Relaxed structures from a DFT study of Hf(NMe2)4 adsorbed on bare NiSi(010), in the setting Pnma, whose b is the shortest axis

They can include metastable forms and reference structures, such as a clean host or a free molecule. Learned potentials proposed many of the starting structures, and made any amorphous part.

A slab (80 Ni and 80 Si atoms), relaxed in rev-vdW-DF2 with the first 64 atoms held:
160
Lattice="15.1925 0 0 -1.3054 15.1363 0 0 0 31.279" pbc="T T F"
Si 0.968 0.356 5.045
Si 8.564 0.356 5.045
Si 4.069 0.995 5.045
Si 11.666 0.995 5.045
Ni 6.34 1.21 5.045
Ni 13.935 1.21 5.045
Ni 0.987 2.635 5.045
Ni 8.583 2.635 5.045
Si 4.44 4.14 5.045
Si 12.036 4.14 5.045
Si -0.054 4.779 5.045
Si 7.541 4.779 5.045
Ni 2.215 4.993 5.045
Ni 9.812 4.993 5.045
Ni 4.459 6.42 5.045
Ni 12.055 6.42 5.045
Si 0.315 7.924 5.045
Si 7.912 7.924 5.045
Si 3.417 8.563 5.045
Si 11.013 8.563 5.045
Ni 5.687 8.777 5.045
Ni 13.284 8.777 5.045
Ni 0.334 10.204 5.045
Ni 7.93 10.204 5.045
Si 3.787 11.708 5.045
Si 11.383 11.708 5.045
Si -0.707 12.347 5.045
Si 6.888 12.347 5.045
Ni 1.562 12.562 5.045
Ni 9.159 12.562 5.045
Ni 3.806 13.988 5.045
Ni 11.402 13.988 5.045
Ni 2.485 1.148 6.734
Ni 10.081 1.148 6.734
Ni 4.728 2.574 6.734
Ni 12.325 2.574 6.734
Si 6.998 2.789 6.734
Si 14.594 2.789 6.734
Si 2.504 3.429 6.734
Si 10.1 3.429 6.734
Ni 5.957 4.932 6.734
Ni 13.553 4.932 6.734
Ni 0.604 6.359 6.734
Ni 8.2 6.359 6.734
Si 2.874 6.574 6.734
Si 10.47 6.574 6.734
Si 5.975 7.212 6.734
Si 13.572 7.212 6.734
Ni 1.832 8.717 6.734
Ni 9.428 8.717 6.734
Ni 4.076 10.143 6.734
Ni 11.672 10.143 6.734
Si 6.346 10.357 6.734
Si 13.942 10.357 6.734
Si 1.851 10.996 6.734
Si 9.447 10.996 6.734
Ni 5.304 12.5 6.734
Ni 12.9 12.5 6.734
Ni -0.048 13.926 6.734
Ni 7.547 13.926 6.734
Si 2.221 14.141 6.734
Si 9.818 14.141 6.734
Si 5.323 14.781 6.734
Si 12.919 14.781 6.734
Si 8.468 0.458 8.288
Si 11.776 0.908 8.288
Si 11.94 4.243 8.288
Si 0.056 4.693 8.288
Si 0.22 8.027 8.288
Si 3.528 8.477 8.288
Si 3.692 11.81 8.288
Si 7 12.261 8.288
Ni 14.023 1.169 8.423
Ni 6.294 1.28 8.436
Ni 1.061 2.597 8.436
Ni 8.535 2.719 8.423
Ni 2.302 4.953 8.423
Ni 9.766 5.064 8.436
Ni 4.533 6.381 8.436
Ni 12.007 6.504 8.423
Ni 5.774 8.737 8.423
Ni 13.238 8.849 8.436
Ni 8.004 10.165 8.436
Ni 0.287 10.287 8.423
Ni 9.246 12.521 8.423
Ni 1.517 12.632 8.436
Ni 11.476 13.948 8.436
Ni 3.757 14.071 8.423
Si 1.063 0.316 8.491
Si 4.021 1.085 8.491
Si 4.534 4.099 8.491
Si 7.493 4.87 8.491
Si 8.006 7.883 8.491
Si 10.965 8.653 8.491
Si 11.478 11.668 8.491
Si -0.756 12.437 8.491
Ni 10.099 1.137 9.767
Ni 12.312 2.591 9.768
Ni 13.57 4.922 9.767
Ni 0.592 6.374 9.768
Ni 1.85 8.705 9.767
Ni 4.064 10.159 9.768
Ni 5.321 12.489 9.767
Ni 7.535 13.943 9.768
Si 14.556 2.844 10
Si 10.157 3.394 10
Si 2.836 6.627 10
Si 13.629 7.178 10
Si 6.308 10.411 10
Si 1.907 10.962 10
Si 9.779 14.195 10
Si 5.379 14.746 10
Si 7.031 2.721 10.236
Si 2.433 3.455 10.236
Si 10.503 6.504 10.236
Si 5.904 7.24 10.236
Si 13.974 10.289 10.236
Si 9.376 11.024 10.236
Si 2.254 14.073 10.236
Si 12.848 14.807 10.236
Ni 2.556 1.149 10.317
Ni 4.723 2.646 10.317
Ni 6.028 4.933 10.317
Ni 8.194 6.43 10.317
Ni 9.5 8.717 10.317
Ni 11.666 10.213 10.317
Ni 12.972 12.502 10.317
Ni -0.054 13.998 10.317
Ni 13.675 1.502 11.629
Ni 8.896 2.401 11.629
Ni 1.954 5.286 11.629
Ni 12.368 6.185 11.629
Ni 5.426 9.069 11.629
Ni 0.647 9.969 11.629
Ni 8.898 12.854 11.629
Ni 4.118 13.753 11.629
Si 8.759 0.06 11.716
Si 0.695 0.677 11.739
Si 4.412 0.751 11.739
Ni 6.632 1.038 11.691
Si 11.354 1.165 11.716
Ni 0.79 2.913 11.692
Si 12.231 3.844 11.716
Si 4.167 4.461 11.739
Si 7.884 4.535 11.739
Ni 10.103 4.822 11.691
Si -0.367 4.948 11.716
Ni 4.262 6.698 11.692
Si 0.51 7.628 11.716
Si 7.639 8.246 11.739
Si 11.356 8.319 11.739
Ni 13.575 8.606 11.691
Si 3.105 8.733 11.716
Ni 7.734 10.481 11.692
Si 3.982 11.412 11.716
Si 11.11 12.03 11.739
Si -0.365 12.104 11.739
Ni 1.854 12.39 11.691
Si 6.577 12.517 11.716
Ni 11.206 14.265 11.692

A slab (80 Ni and 80 Si atoms), relaxed in vdW-DF2 with the first 64 atoms held:
160
Lattice="15.6532 0 0 -1.345 15.5953 0 0 0 32.2276" pbc="T T F"
Si 0.997 0.367 5.198
Si 8.824 0.367 5.198
Si 4.193 1.025 5.198
Si 12.02 1.025 5.198
Ni 6.532 1.247 5.198
Ni 14.358 1.247 5.198
Ni 1.017 2.715 5.198
Ni 8.843 2.715 5.198
Si 4.574 4.266 5.198
Si 12.401 4.266 5.198
Si -0.056 4.923 5.198
Si 7.77 4.923 5.198
Ni 2.282 5.145 5.198
Ni 10.109 5.145 5.198
Ni 4.594 6.615 5.198
Ni 12.42 6.615 5.198
Si 0.324 8.164 5.198
Si 8.151 8.164 5.198
Si 3.52 8.823 5.198
Si 11.347 8.823 5.198
Ni 5.859 9.043 5.198
Ni 13.686 9.043 5.198
Ni 0.344 10.514 5.198
Ni 8.17 10.514 5.198
Si 3.902 12.063 5.198
Si 11.729 12.063 5.198
Si -0.729 12.722 5.198
Si 7.097 12.722 5.198
Ni 1.609 12.943 5.198
Ni 9.436 12.943 5.198
Ni 3.921 14.412 5.198
Ni 11.748 14.412 5.198
Ni 2.56 1.183 6.938
Ni 10.387 1.183 6.938
Ni 4.872 2.652 6.938
Ni 12.699 2.652 6.938
Si 7.211 2.873 6.938
Si 15.037 2.873 6.938
Si 2.58 3.533 6.938
Si 10.406 3.533 6.938
Ni 6.138 5.082 6.938
Ni 13.964 5.082 6.938
Ni 0.623 6.552 6.938
Ni 8.449 6.552 6.938
Si 2.961 6.773 6.938
Si 10.788 6.773 6.938
Si 6.157 7.431 6.938
Si 13.984 7.431 6.938
Ni 1.888 8.981 6.938
Ni 9.714 8.981 6.938
Ni 4.2 10.45 6.938
Ni 12.026 10.45 6.938
Si 6.538 10.672 6.938
Si 14.365 10.672 6.938
Si 1.908 11.33 6.938
Si 9.734 11.33 6.938
Ni 5.465 12.88 6.938
Ni 13.291 12.88 6.938
Ni -0.05 14.349 6.938
Ni 7.776 14.349 6.938
Si 2.288 14.57 6.938
Si 10.115 14.57 6.938
Si 5.484 15.229 6.938
Si 13.311 15.229 6.938
Si 1.008 0.408 8.645
Si 8.834 0.409 8.644
Si 4.234 1.039 8.645
Si 12.06 1.039 8.645
Si 4.585 4.308 8.645
Si 12.411 4.308 8.644
Si -0.015 4.938 8.645
Si 7.811 4.938 8.645
Si 0.335 8.206 8.645
Si 8.162 8.206 8.645
Si 3.562 8.837 8.644
Si 11.388 8.837 8.645
Si 3.912 12.105 8.644
Si 11.739 12.105 8.645
Si -0.688 12.735 8.645
Si 7.139 12.735 8.644
Ni 6.552 1.222 8.663
Ni 14.379 1.222 8.663
Ni 0.991 2.734 8.663
Ni 8.817 2.734 8.663
Ni 2.303 5.121 8.663
Ni 10.129 5.121 8.663
Ni 4.568 6.633 8.663
Ni 12.395 6.633 8.663
Ni 5.88 9.02 8.663
Ni 13.706 9.02 8.663
Ni 0.318 10.532 8.663
Ni 8.145 10.532 8.663
Ni 1.63 12.919 8.663
Ni 9.457 12.918 8.663
Ni 3.895 14.431 8.663
Ni 11.722 14.431 8.663
Ni 2.621 1.172 10.38
Ni 10.448 1.172 10.378
Ni 4.855 2.712 10.38
Ni 12.682 2.713 10.378
Si 7.162 2.888 10.389
Si 14.989 2.888 10.387
Si 2.598 3.486 10.389
Si 10.426 3.486 10.387
Ni 6.198 5.071 10.38
Ni 14.025 5.071 10.378
Ni 0.606 6.612 10.379
Ni 8.433 6.611 10.38
Si 2.913 6.788 10.387
Si 10.74 6.788 10.389
Si 6.176 7.385 10.389
Si 14.003 7.384 10.388
Ni 1.949 8.97 10.377
Ni 9.775 8.97 10.378
Ni 4.183 10.51 10.378
Ni 12.01 10.51 10.38
Si 6.49 10.687 10.387
Si 14.318 10.686 10.39
Si 1.926 11.283 10.387
Si 9.753 11.283 10.389
Ni 5.526 12.868 10.377
Ni 13.353 12.868 10.379
Ni -0.067 14.409 10.379
Ni 7.76 14.409 10.377
Si 2.24 14.585 10.389
Si 10.067 14.586 10.387
Si 5.503 15.181 10.387
Si 13.329 15.182 10.389
Ni 6.567 1.243 11.912
Ni 14.393 1.245 11.913
Ni 1.011 2.751 11.912
Ni 8.839 2.751 11.912
Ni 2.317 5.145 11.913
Ni 10.144 5.143 11.912
Ni 4.588 6.65 11.912
Ni 12.417 6.65 11.913
Ni 5.893 9.043 11.912
Ni 13.721 9.041 11.913
Ni 0.341 10.548 11.914
Ni 8.165 10.548 11.913
Ni 1.646 12.939 11.913
Ni 9.471 12.942 11.913
Ni 3.917 14.446 11.912
Ni 11.742 14.448 11.913
Si 0.926 0.459 12.066
Si 8.752 0.458 12.063
Si 4.291 0.961 12.065
Si 12.117 0.962 12.064
Si 4.502 4.358 12.065
Si 12.329 4.357 12.064
Si 0.04 4.86 12.063
Si 7.868 4.86 12.065
Si 0.253 8.256 12.064
Si 8.079 8.257 12.066
Si 3.617 8.759 12.062
Si 11.445 8.759 12.065
Si 3.831 12.154 12.063
Si 11.657 12.157 12.065
Si -0.63 12.659 12.066
Si 7.194 12.658 12.064
